Relaxed structures: R-3m TlSbTe2(11-20) on P63/mmc MoTe2(0001)

2 cells of TlSbTe2(11-20) on 11 of MoTe2(0001), with [2-201] along [5-4-10]; the film is strained by +1.0% and −0.8% in the plane and −0.6% along its normal. The learned potential PET-MAD placed the film on the substrate, for up to three pairs of terminations. DFT then relaxed up to 6 Å on each side of the interface, with the rest of the substrate held and the rest of the film rigid, and the same atoms of each slab alone.

The interface (44 Mo, 20 Sb, 128 Te and 20 Tl atoms), relaxed in r2SCAN+rVV10:
212
Lattice="-1.7729 9.2123 0 -12.4104 -3.0708 0 0 0 61.44" pbc="T T F"
Te -10.642 -2.047 6.553
Te -12.415 1.024 6.553
Te -8.87 1.024 6.553
Te -5.324 1.024 6.553
Te -1.778 1.024 6.553
Te -10.642 4.094 6.553
Te -7.097 4.094 6.553
Te -3.551 4.094 6.553
Te -8.87 7.165 6.553
Te -5.324 7.165 6.553
Te -1.778 7.165 6.553
Mo -12.417 -1.023 8.342
Mo -8.872 -1.023 8.342
Mo -5.326 -1.023 8.342
Mo -10.644 2.048 8.342
Mo -7.099 2.048 8.342
Mo -3.553 2.048 8.342
Mo -12.417 5.119 8.342
Mo -8.872 5.119 8.342
Mo -5.326 5.119 8.342
Mo -1.78 5.119 8.342
Mo -3.553 8.19 8.342
Te -10.643 -2.047 10.136
Te -12.416 1.024 10.136
Te -8.87 1.023 10.136
Te -5.325 1.024 10.136
Te -1.779 1.024 10.136
Te -10.643 4.094 10.136
Te -7.098 4.094 10.136
Te -3.552 4.094 10.136
Te -8.87 7.165 10.136
Te -5.325 7.165 10.136
Te -1.779 7.165 10.136
Te -12.41 -1.024 13.614
Te -8.865 -1.024 13.614
Te -5.319 -1.024 13.614
Te -10.637 2.047 13.614
Te -7.092 2.047 13.614
Te -3.546 2.047 13.614
Te -12.41 5.118 13.614
Te -8.865 5.118 13.614
Te -5.319 5.118 13.614
Te -1.773 5.118 13.614
Te -3.546 8.189 13.614
Mo -10.637 -2.047 15.409
Mo -12.41 1.024 15.409
Mo -8.865 1.024 15.409
Mo -5.319 1.024 15.409
Mo -1.773 1.024 15.409
Mo -10.637 4.094 15.409
Mo -7.092 4.094 15.409
Mo -3.546 4.094 15.409
Mo -8.865 7.165 15.409
Mo -5.319 7.165 15.409
Mo -1.773 7.165 15.409
Te -12.41 -1.024 17.205
Te -8.865 -1.024 17.205
Te -5.319 -1.024 17.205
Te -10.637 2.047 17.205
Te -7.092 2.047 17.205
Te -3.546 2.047 17.205
Te -12.41 5.118 17.205
Te -8.865 5.118 17.205
Te -5.319 5.118 17.205
Te -1.773 5.118 17.205
Te -3.546 8.189 17.205
Te -10.637 -2.047 20.734
Te -12.41 1.024 20.734
Te -8.865 1.024 20.734
Te -5.319 1.024 20.734
Te -1.773 1.024 20.734
Te -10.637 4.094 20.734
Te -7.092 4.094 20.734
Te -3.546 4.094 20.734
Te -8.865 7.165 20.734
Te -5.319 7.165 20.734
Te -1.773 7.165 20.734
Mo -12.41 -1.024 22.529
Mo -8.865 -1.024 22.529
Mo -5.319 -1.024 22.529
Mo -10.637 2.047 22.529
Mo -7.092 2.047 22.529
Mo -3.546 2.047 22.529
Mo -12.41 5.118 22.529
Mo -8.865 5.118 22.529
Mo -5.319 5.118 22.529
Mo -1.773 5.118 22.529
Mo -3.546 8.189 22.529
Te -10.637 -2.047 24.324
Te -12.41 1.024 24.324
Te -8.865 1.024 24.324
Te -5.319 1.024 24.324
Te -1.773 1.024 24.324
Te -10.637 4.094 24.324
Te -7.092 4.094 24.324
Te -3.546 4.094 24.324
Te -8.865 7.165 24.324
Te -5.319 7.165 24.324
Te -1.773 7.165 24.324
Te -12.379 -1.028 27.802
Te -8.855 -1.041 27.808
Te -5.311 -1.05 27.802
Te -10.637 2.032 27.805
Te -7.085 2.028 27.804
Te -3.533 2.034 27.792
Te -12.406 5.113 27.8
Te -8.854 5.115 27.796
Te -5.303 5.101 27.798
Te -1.764 5.088 27.806
Te -3.545 8.162 27.791
Mo -10.621 -2.056 29.612
Mo -12.405 1.007 29.613
Mo -8.868 1.003 29.596
Mo -5.298 0.994 29.587
Mo -1.745 1.009 29.565
Mo -10.627 4.09 29.582
Mo -7.079 4.089 29.583
Mo -3.542 4.075 29.604
Mo -5.318 7.139 29.602
Mo -1.773 7.139 29.58
Mo -8.856 7.153 29.604
Te -12.405 -1.048 31.404
Te -8.847 -1.031 31.41
Te -5.31 -1.04 31.405
Te -7.076 2.034 31.351
Te -3.512 2.006 31.36
Te -10.631 2.058 31.379
Te -12.414 5.087 31.366
Te -8.852 5.098 31.389
Te -5.316 5.092 31.399
Te -1.773 5.107 31.408
Te -3.536 8.183 31.361
Tl -2.017 7.865 34.572
Te -10.476 0.801 34.806
Tl -7.357 1.77 34.783
Te -4.153 2.882 34.825
Te -11.163 5.888 34.822
Te -5.117 7.054 34.821
Sb -1.202 3.337 34.998
Sb -8.327 6.441 35.039
Sb -9.995 -1.205 36.819
Te -0.576 1.231 36.845
Sb -4.657 4.995 36.777
Tl -3.768 0.283 36.941
Tl -10.837 3.32 36.934
Te -7.65 4.366 36.898
Te -1.598 5.432 36.895
Te -6.943 -0.702 36.971
Te -10.453 0.837 39.238
Tl -7.32 1.822 39.241
Te -4.116 2.793 39.248
Tl -1.991 7.957 39.211
Sb -1.146 3.333 39.321
Te -11.21 5.835 39.261
Sb -8.202 6.416 39.322
Te -5.149 7.016 39.271
Sb -9.948 -1.259 41.394
Te -6.918 -0.7 41.395
Tl -3.743 0.277 41.392
Te -0.567 1.252 41.394
Tl -10.835 3.348 41.392
Te -7.658 4.323 41.394
Sb -4.629 4.883 41.394
Te -1.6 5.442 41.395
Te -10.464 0.836 43.606
Tl -7.289 1.813 43.603
Te -4.112 2.788 43.605
Sb -1.083 3.347 43.605
Te -11.204 5.859 43.605
Sb -8.175 6.418 43.605
Te -5.145 6.977 43.606
Tl -1.971 7.954 43.603
Sb -9.948 -1.259 45.816
Te -6.918 -0.7 45.817
Tl -3.743 0.277 45.814
Te -0.567 1.252 45.816
Tl -10.835 3.348 45.814
Te -7.658 4.323 45.816
Sb -4.629 4.883 45.816
Te -1.6 5.442 45.817
Te -10.464 0.836 48.028
Tl -7.289 1.813 48.025
Te -4.112 2.788 48.027
Sb -1.083 3.347 48.027
Te -11.204 5.859 48.027
Sb -8.175 6.418 48.027
Te -5.145 6.977 48.028
Tl -1.971 7.954 48.025
Sb -9.948 -1.259 50.238
Te -6.918 -0.7 50.239
Tl -3.743 0.277 50.236
Te -0.567 1.252 50.238
Tl -10.835 3.348 50.236
Te -7.658 4.323 50.238
Sb -4.629 4.883 50.238
Te -1.6 5.442 50.239
Te -10.426 0.888 52.545
Tl -7.253 1.802 52.509
Te -5.107 7.03 52.545
Tl -1.934 7.944 52.509
Te -4.053 2.761 52.611
Te -11.144 5.832 52.611
Sb -1.105 3.482 52.726
Sb -8.197 6.553 52.726
Sb -10.152 -1.27 54.412
Sb -4.833 4.872 54.412
Te -6.836 -0.629 54.683
Te -0.539 1.31 54.679
Te -7.63 4.381 54.679
Te -1.517 5.513 54.683
Tl -3.792 0.176 54.916
Tl -10.883 3.247 54.916

The strained slab of R-3m TlSbTe2(11-20) alone (20 Sb, 40 Te and 20 Tl atoms), relaxed in r2SCAN+rVV10:
80
Lattice="-1.7729 9.2123 0 -12.4104 -3.0708 0 0 0 33.6" pbc="T T F"
Tl -7.409 1.733 6.696
Tl -2.093 7.872 6.69
Te -10.455 0.878 6.826
Te -4.126 2.807 6.843
Te -11.22 5.876 6.846
Te -5.137 7.02 6.822
Sb -1.336 3.321 7.135
Sb -8.433 6.391 7.134
Sb -10.026 -1.129 8.788
Sb -4.707 5.014 8.783
Te -6.954 -0.684 9.002
Tl -3.778 0.235 8.98
Te -0.586 1.23 8.95
Tl -10.869 3.306 8.983
Te -7.677 4.302 8.951
Te -1.636 5.459 9.001
Te -10.456 0.823 11.279
Tl -7.343 1.799 11.293
Te -4.122 2.779 11.293
Te -11.213 5.85 11.293
Te -5.136 6.965 11.278
Tl -2.022 7.941 11.293
Sb -1.179 3.321 11.38
Sb -8.267 6.392 11.38
Sb -9.969 -1.275 13.441
Te -6.939 -0.716 13.443
Tl -3.765 0.261 13.44
Te -0.588 1.236 13.441
Tl -10.856 3.332 13.44
Te -7.679 4.307 13.441
Sb -4.65 4.867 13.441
Te -1.621 5.426 13.443
Te -10.485 0.82 15.653
Tl -7.311 1.796 15.651
Te -4.134 2.772 15.652
Sb -1.105 3.331 15.652
Te -11.225 5.842 15.652
Sb -8.196 6.402 15.652
Te -5.167 6.961 15.653
Tl -1.992 7.938 15.651
Sb -9.969 -1.275 17.863
Te -6.939 -0.716 17.865
Tl -3.765 0.261 17.862
Te -0.588 1.236 17.863
Tl -10.856 3.332 17.862
Te -7.679 4.307 17.863
Sb -4.65 4.867 17.863
Te -1.621 5.426 17.865
Te -10.485 0.82 20.076
Tl -7.311 1.796 20.073
Te -4.134 2.772 20.074
Sb -1.105 3.331 20.075
Te -11.225 5.842 20.074
Sb -8.196 6.402 20.075
Te -5.167 6.961 20.076
Tl -1.992 7.938 20.073
Sb -9.969 -1.275 22.286
Te -6.939 -0.716 22.287
Tl -3.765 0.261 22.284
Te -0.588 1.236 22.285
Tl -10.856 3.332 22.284
Te -7.679 4.307 22.285
Sb -4.65 4.867 22.286
Te -1.621 5.426 22.287
Te -10.447 0.872 24.593
Tl -7.274 1.786 24.557
Te -5.128 7.013 24.593
Tl -1.956 7.928 24.557
Te -4.074 2.745 24.659
Te -11.166 5.815 24.659
Sb -1.126 3.466 24.774
Sb -8.218 6.537 24.774
Sb -10.173 -1.286 26.46
Sb -4.854 4.856 26.46
Te -6.857 -0.645 26.73
Te -0.56 1.294 26.727
Te -7.652 4.364 26.727
Te -1.538 5.497 26.73
Tl -3.813 0.16 26.964
Tl -10.905 3.231 26.964
